Relaxed structures from a DFT study of these cases:
- solid Ti(C15H27Si)2 (C15H27Si has SMILES Cc1c(C)c([Si](C)(C)C(C)(C)C)[c-](C)c1C); molecular crystal, 2 formula units per primitive cell, an ordered model of a disordered crystal
- gaseous Ti(C15H27Si)2 (C15H27Si has SMILES Cc1c(C)c([Si](C)(C)C(C)(C)C)[c-](C)c1C); 2 formula units per primitive cell, an ordered model of a disordered crystal

They can include metastable forms, forms that only their symmetry keeps from distorting, and reference structures, such as a clean host or a free molecule. Many lattices were held, and may come from another functional.

The crystal (Ti(C15H27Si)2, net moment 4 μB), relaxed in rev-vdW-DF2 with the lattice free:
{"group": "P2_1/c", "cell": {"a": 13.18, "b": 8.408, "c": 18.241, "beta": 131.34}, "sites": [["C", "4e", 0.0054, 0.1917, 0.9103], ["C", "4e", 0.0153, 0.1472, 0.6075], ["C", "4e", 0.0173, 0.7213, 0.9807], ["C", "4e", 0.0677, 0.162, 0.8661], ["C", "4e", 0.0754, 0.2384, 0.504], ["C", "4e", 0.1338, 0.664, 0.6347], ["C", "4e", 0.1453, 0.7191, 0.5649], ["C", "4e", 0.2173, 0.0313, 0.3133], ["C", "4e", 0.2197, 0.1838, 0.5719], ["C", "4e", 0.2441, 0.6209, 0.3403], ["C", "4e", 0.2707, 0.7157, 0.578], ["C", "4e", 0.3515, 0.7074, 0.3459], ["C", "4e", 0.4031, 0.5932, 0.3111], ["C", "4e", 0.4158, 0.0024, 0.2826], ["C", "4e", 0.4695, 0.7443, 0.9523], ["H", "4e", 0.0045, 0.5177, 0.9028], ["H", "4e", 0.0353, 0.2483, 0.31], ["H", "4e", 0.0412, 0.0446, 0.8312], ["H", "4e", 0.0446, 0.6991, 0.8761], ["H", "4e", 0.1227, 0.1624, 0.673], ["H", "4e", 0.155, 0.1291, 0.2619], ["H", "4e", 0.1574, 0.5838, 0.265], ["H", "4e", 0.1582, 0.5297, 0.8278], ["H", "4e", 0.1787, 0.1684, 0.9219], ["H", "4e", 0.2053, 0.6954, 0.3669], ["H", "4e", 0.2291, 0.0653, 0.5505], ["H", "4e", 0.2486, 0.7457, 0.0111], ["H", "4e", 0.2613, 0.1733, 0.6475], ["H", "4e", 0.2853, 0.2345, 0.0721], ["H", "4e", 0.2875, 0.5124, 0.3861], ["H", "4e", 0.3061, 0.0854, 0.3823], ["H", "4e", 0.3159, 0.596, 0.5961], ["H", "4e", 0.3208, 0.5567, 0.2347], ["H", "4e", 0.3497, 0.7043, 0.1373], ["H", "4e", 0.3763, 0.1043, 0.2324], ["H", "4e", 0.4369, 0.6627, 0.9807], ["H", "4e", 0.4457, 0.0159, 0.8566], ["H", "4e", 0.4488, 0.1854, 0.5397], ["H", "4e", 0.4725, 0.5739, 0.7714], ["H", "4e", 0.4835, 0.6473, 0.3158], ["H", "4e", 0.4862, 0.1495, 0.9999], ["H", "4e", 0.4881, 0.0496, 0.3577], ["Si", "4e", 0.2754, 0.6053, 0.7651], ["Ti", "2a", 0, 0, 0]]}

A free molecule (30 C, 54 H, 2 Si and 1 Ti atoms, net moment 2 μB), relaxed in rev-vdW-DF2:
87
pbc="F F F"
H 4.984 4.705 -3.025
H 4.028 5.192 -1.606
H 5.297 3.95 -1.445
H 2.898 4.195 -4.326
H 1.678 3.057 -3.7
H 1.874 4.667 -2.951
H 3.482 1.293 -3.471
H 4.673 2.459 -4.102
H 4.98 1.63 -2.558
H -4.984 -4.705 3.025
H -4.028 -5.192 1.606
H -5.297 -3.95 1.445
H -2.898 -4.195 4.326
H -1.678 -3.057 3.7
H -1.874 -4.667 2.951
H -3.482 -1.293 3.471
H -4.673 -2.459 4.102
H -4.98 -1.63 2.558
H 0.987 -2.251 -3.687
H 0.973 -2.857 -2.021
H -0.556 -2.477 -2.841
H -2.084 -0.983 -3.034
H -2.587 0.625 -2.471
H -1.774 0.449 -4.036
H 2.084 0.983 3.034
H 2.587 -0.625 2.471
H 1.774 -0.449 4.036
H -0.987 2.251 3.687
H -0.973 2.857 2.021
H 0.556 2.477 2.841
H 3.443 -0.558 -0.365
H 2.818 -1.953 -1.263
H 3.73 -0.69 -2.11
H -0.466 3.413 -2.64
H -1.814 2.577 -1.849
H -0.555 3.351 -0.87
H 0.466 -3.413 2.64
H 1.814 -2.577 1.849
H 0.555 -3.351 0.87
H -3.443 0.558 0.365
H -2.818 1.953 1.263
H -3.73 0.69 2.11
H 4.545 2.809 0.724
H 3.553 1.405 1.168
H 4.71 1.288 -0.178
H 1.193 3.712 0.869
H 2.628 4.683 0.482
H 1.234 4.688 -0.618
H -1.193 -3.712 -0.869
H -2.628 -4.683 -0.482
H -1.234 -4.688 0.618
H -4.545 -2.809 -0.724
H -3.553 -1.405 -1.168
H -4.71 -1.288 0.178
C 4.499 4.329 -2.104
C 2.416 3.82 -3.403
C 4.191 2.085 -3.179
C -4.499 -4.329 2.104
C -2.416 -3.82 3.403
C -4.191 -2.085 3.179
C 0.485 -2.148 -2.708
C -1.789 0.076 -2.996
C 1.789 -0.076 2.996
C -0.485 2.148 2.708
C 2.984 -0.866 -1.314
C -0.732 2.768 -1.784
C 0.732 -2.768 1.784
C -2.984 0.866 1.314
C 3.986 1.951 0.316
C 1.839 4.051 0.044
C -1.839 -4.051 -0.044
C -3.986 -1.951 -0.316
C 3.475 3.237 -2.455
C -3.475 -3.237 2.455
C 0.564 -0.735 -2.213
C -0.453 0.259 -2.341
C 0.453 -0.259 2.341
C -0.564 0.735 2.213
C 1.696 -0.137 -1.586
C 0.043 1.479 -1.795
C -0.043 -1.479 1.795
C -1.696 0.137 1.586
C 1.399 1.26 -1.321
C -1.399 -1.26 1.321
Si 2.638 2.588 -0.847
Si -2.638 -2.588 0.847
Ti 0 0 0

A free molecule (30 C, 54 H, 2 Si and 1 Ti atoms, net moment 2 μB), relaxed in rev-vdW-DF2:
87
pbc="F F F"
H -3.155 -4.42 -3.933
H -1.72 -3.458 -3.496
H -2.212 -4.846 -2.486
H -4.558 -2.36 -4.021
H -4.656 -1.238 -2.645
H -3.147 -1.359 -3.595
H -5.384 -3.223 -1.149
H -5.269 -4.284 -2.572
H -4.385 -4.698 -1.085
H 1.826 5.779 3.999
H 0.228 5.462 3.286
H 1.6 5.908 2.239
H 1.579 2.04 4.244
H 0.214 3.167 4.486
H 1.815 3.551 5.158
H 3.57 4.256 1.923
H 3.529 2.671 2.746
H 3.736 4.167 3.692
H 0.556 1.435 -4.311
H 0.075 2.407 -2.906
H 1.732 1.786 -3.03
H 3.023 -0.103 -2.892
H 3.017 -1.838 -2.505
H 2.394 -1.274 -4.065
H 1.52 -3.198 1.682
H 0.268 -2.556 2.764
H 1.971 -2.533 3.264
H 4.416 -1.684 1.242
H 4.118 -1.262 -0.453
H 3.249 -2.621 0.292
H -2.993 0.715 -2.427
H -2.505 1.06 -0.764
H -1.804 1.992 -2.1
H 0.358 -4.012 -2.315
H 1.872 -3.39 -1.64
H 0.495 -3.716 -0.571
H -0.384 0.752 3.827
H -0.841 -0.843 3.197
H -1.388 0.631 2.378
H 4.044 0.82 -0.813
H 4.141 2.058 0.45
H 2.954 2.218 -0.859
H -4.375 -1.86 0.753
H -3.062 -0.7 1.028
H -4.172 -0.48 -0.347
H -1.253 -3.398 1.113
H -2.869 -4.107 0.902
H -1.538 -4.604 -0.165
H -1.619 2.733 0.912
H -1.327 4.337 1.61
H -1.443 2.919 2.674
H 0.725 5.039 -0.014
H 0.903 3.55 -0.968
H 2.318 4.266 -0.158
C -2.587 -3.998 -3.082
C -3.986 -1.936 -3.174
C -4.694 -3.858 -1.728
C 1.311 5.328 3.131
C 1.297 3.105 4.289
C 3.215 3.725 2.822
C 0.674 1.54 -3.217
C 2.443 -1.034 -2.987
C 1.293 -2.395 2.401
C 3.629 -1.604 0.47
C -2.128 0.986 -1.798
C 0.778 -3.326 -1.558
C -0.535 0.17 2.901
C 3.439 1.494 -0.19
C -3.627 -1.23 0.244
C -1.979 -3.745 0.361
C -1.068 3.27 1.702
C 1.242 4.066 -0.056
C -3.488 -3.064 -2.257
C 1.693 3.844 3.001
C 0.262 0.284 -2.512
C 1.066 -0.895 -2.412
C 1.472 -1.037 1.793
C 2.542 -0.672 0.917
C -1.008 -0.008 -1.935
C 0.3 -1.917 -1.772
C 0.711 0.137 2.058
C 2.445 0.725 0.634
C -1.013 -1.385 -1.46
C 1.297 1.261 1.342
Si -2.485 -2.332 -0.787
Si 0.801 3.064 1.485
Ti 0.499 -0.217 -0.207

A free molecule (30 C, 54 H, 2 Si and 1 Ti atoms, net moment 2 μB), relaxed in rev-vdW-DF2:
87
pbc="F F F"
H -4.208 3.98 -3.386
H -2.935 2.734 -3.309
H -4.606 2.343 -2.814
H -2.817 5.539 -2.026
H -2.167 5.069 -0.439
H -1.515 4.327 -1.929
H -4.574 4.497 0.323
H -5.153 4.997 -1.283
H -5.573 3.388 -0.652
H 5.089 -2.821 4.394
H 4.476 -1.152 4.459
H 5.523 -1.667 3.111
H 1.484 -3.267 3.444
H 2.08 -2.11 4.669
H 2.765 -3.749 4.585
H 4.636 -3.358 1.363
H 2.972 -3.989 1.515
H 4.222 -4.464 2.693
H 2.46 2.208 -3.13
H 2.856 1.987 -1.414
H 2.902 0.602 -2.522
H 1.615 -0.857 -3.721
H -0.047 -1.397 -4.046
H 0.573 0.075 -4.812
H -2.843 -2.63 -0.378
H -2.854 -2.064 1.303
H -2.415 -3.744 0.934
H -0.442 -4.556 -1.593
H 0.185 -3.319 -2.697
H -1.495 -3.232 -2.124
H 0.116 3.915 -0.234
H 0.253 2.644 0.986
H 1.633 3.007 -0.067
H -3.014 0.293 -3.499
H -2.065 -1.201 -3.43
H -3.084 -0.735 -2.055
H -0.185 -1.565 3.593
H -1.688 -1.127 2.756
H -0.33 0.014 2.814
H 2.181 -2.769 -2.246
H 3.102 -3.328 -0.841
H 3.153 -1.618 -1.31
H -3.429 2.879 1.924
H -1.989 1.844 1.997
H -1.842 3.542 1.479
H -3.824 -0.147 0.215
H -4.982 1.173 0.489
H -4.703 0.567 -1.158
H 1.898 1.281 2.471
H 3.319 0.885 3.457
H 1.732 0.209 3.884
H 4.943 0.152 1.405
H 3.818 0.326 0.04
H 4.722 -1.192 0.265
C -3.829 3.125 -2.794
C -2.435 4.684 -1.437
C -4.767 4.138 -0.701
C 4.705 -1.987 3.777
C 2.383 -2.91 3.973
C 3.843 -3.623 2.082
C 2.349 1.52 -2.271
C 0.581 -0.511 -3.875
C -2.315 -2.699 0.585
C -0.465 -3.475 -1.824
C 0.538 2.913 -0.045
C -2.41 -0.346 -2.83
C -0.593 -1.052 2.705
C 2.493 -2.493 -1.229
C -2.477 2.647 1.419
C -4.21 0.796 -0.202
C 2.386 0.472 3.039
C 4.198 -0.382 0.794
C -3.498 3.577 -1.363
C 3.465 -2.44 2.988
C 0.904 1.242 -1.991
C 0.094 0.319 -2.726
C -0.873 -2.314 0.459
C -0.025 -2.671 -0.637
C 0.059 1.908 -1.057
C -1.25 0.411 -2.249
C -0.067 -1.649 1.428
C 1.303 -2.229 -0.35
C -1.301 1.408 -1.195
C 1.306 -1.581 0.948
Si -2.833 2.082 -0.351
Si 2.801 -0.99 1.912
Ti 0.009 -0.306 -0.438
